Relaxed crystal structures

Cs2SeBr2Cl4 (I4/mmm), relaxed in r2SCAN+rVV10:
{"group": "I4/mmm", "cell": {"a": 7.439, "c": 10.088}, "sites": [["Cs", "4d", 0, 0.5, 0.25], ["Se", "2a", 0, 0, 0], ["Br", "4e", 0, 0, 0.2561], ["Cl", "8h", 0.2305, 0.2305, 0]]}

CsBr2Cl (Pmn21), relaxed in r2SCAN+rVV10:
{"group": "Pmn2_1", "cell": {"a": 6.348, "b": 9.872, "c": 9.192}, "sites": [["Cs", "2a", 0, 0.5664, 0.4585], ["Cs", "2a", 0, 0.0833, 0.0481], ["Br", "2a", 0, 0.1249, 0.561], ["Br", "2a", 0, 0.9186, 0.3787], ["Br", "2a", 0, 0.3158, 0.74], ["Br", "2a", 0, 0.6334, 0.9415], ["Cl", "2a", 0, 0.4373, 0.1146], ["Cl", "2a", 0, 0.8113, 0.7721]]}

Cs4Br9Cl3 (Pm), relaxed in r2SCAN+rVV10:
{"group": "Pm", "cell": {"a": 9.974, "b": 6.3, "c": 9.173, "beta": 90.26}, "sites": [["Cs", "1a", 0.827, 0, 0.45], ["Cs", "1a", 0.3435, 0, 0.0382], ["Cs", "1b", 0.1778, 0.5, 0.5594], ["Cs", "1b", 0.6809, 0.5, 0.9454], ["Br", "1a", 0.3838, 0, 0.554], ["Br", "1a", 0.1784, 0, 0.3724], ["Br", "1a", 0.5753, 0, 0.7317], ["Br", "1a", 0.8842, 0, 0.9428], ["Cl", "1a", 0.6854, 0, 0.1145], ["Br", "1a", 0.0708, 0, 0.7666], ["Br", "1b", 0.6313, 0.5, 0.4407], ["Cl", "1b", 0.8332, 0.5, 0.6137], ["Br", "1b", 0.4415, 0.5, 0.2683], ["Br", "1b", 0.1341, 0.5, 0.0572], ["Cl", "1b", 0.3352, 0.5, 0.8845], ["Br", "1b", 0.9459, 0.5, 0.2299]]}

Cs4Br9Cl3 (R3m), relaxed in r2SCAN+rVV10:
{"group": "R3m", "cell": {"a": 12.578, "c": 12.082}, "sites": [["Cs", "3a", 0, 0, 0], ["Cs", "9b", 0.5024, 0.4976, 0.0103], ["Br", "3a", 0, 0, 0.2905], ["Br", "3a", 0, 0, 0.5009], ["Br", "3a", 0, 0, 0.7123], ["Cl", "9b", 0.4995, 0.5005, 0.2981], ["Br", "9b", 0.4992, 0.5008, 0.5012], ["Br", "9b", 0.4992, 0.5008, 0.7098]]}

Cs4Br9Cl3 (Pmn21), relaxed in r2SCAN+rVV10:
{"group": "Pmn2_1", "cell": {"a": 12.599, "b": 9.174, "c": 9.973}, "sites": [["Cs", "2a", 0, 0.1995, 0.823], ["Cs", "2a", 0, 0.7879, 0.3387], ["Cs", "4b", 0.2535, 0.3068, 0.1753], ["Br", "2a", 0, 0.304, 0.3791], ["Br", "2a", 0, 0.1237, 0.1746], ["Br", "2a", 0, 0.4812, 0.5708], ["Br", "2a", 0, 0.6927, 0.8808], ["Cl", "2a", 0, 0.8653, 0.6807], ["Br", "2a", 0, 0.516, 0.0671], ["Br", "4b", 0.2511, 0.1918, 0.6285], ["Cl", "4b", 0.2491, 0.3647, 0.83], ["Br", "4b", 0.2504, 0.0192, 0.4395]]}
